Tetragonal K2TeBr4I2 from first principles

This crystal was built from Rb2TeBr4I2 (I4/m; itself a constructed crystal) by replacing Rb by Cs, then replacing Cs by K.

Our DFT code relaxed the cell in r2SCAN, with our DFT code's soft PAW datasets, plane waves to 500 eV, Gaussian smearing of 0.02 eV. A copy was also relaxed with the hybrid HSE06 (VASP) and PBEsol (our DFT code).

Computing times, on virtual CPUs of a shared AMD EPYC server
Method | k-points | One run
r2SCAN (our DFT code) | 4×4×4 | 47 s on 1 CPU
PBEsol (our DFT code) | 4×4×4 | 23 s on 1 CPU
HSE06 (VASP) | 2×2×2 | not given
One run is the wall time to compute the 9-atom cell from scratch, at fixed geometry with those k-points, plus any analysis of its bands, orbitals and charges, which differs between methods. Semilocal runs correct the energies, forces and stresses of HSE06 (VASP) for a coarse k-mesh, and a single run's time leaves them out.

A machine-learned potential finds that this structure, once disturbed, distorts and gains at least 32 meV per atom. Spin-orbit coupling is left out of the properties listed below, though the crystal holds I and Te. The formation energy's elemental references include the Br2 molecule and the I2 molecule. The HSE06 k-mesh is coarse, which can put its gap about 0.05 eV off.

Tetragonal, I4/mmm (No. 139), with a = 7.716 Å, c = 11.487 Å
Br 8h (0.248, 0.248, 0)
K 4d (0, 1/2, 1/4)
Te 2a (0, 0, 0)
I 4e (0, 0, 0.2562)

Property | Method and value
Band gap (eV) | r2SCAN gives 1.73, HSE06 gives 2.19, PBEsol gives 1.39
Formation energy (eV/atom) | r2SCAN gives −1.164, HSE06 gives −1.031, PBEsol gives −1.078
Volume per atom (Å³) | r2SCAN gives 37.99, HSE06 gives 38.81, PBEsol gives 36.19
Harmonic-mean electron mass (m_e) | r2SCAN gives 0.359, HSE06 gives 0.372, PBEsol gives 0.300
Harmonic-mean hole mass (m_e) | r2SCAN gives 1.10, HSE06 gives 1.05, PBEsol gives 0.97
Long-wavelength refractive index | r2SCAN gives 2.05, PBEsol gives 2.21

In r2SCAN the gap is indirect; the valence edge is mainly I p and Br p; the conduction edge is mainly Te p and I p.

At 0 K, r2SCAN finds it unstable, with imaginary vibration at the zone centre (down to 40i cm⁻¹).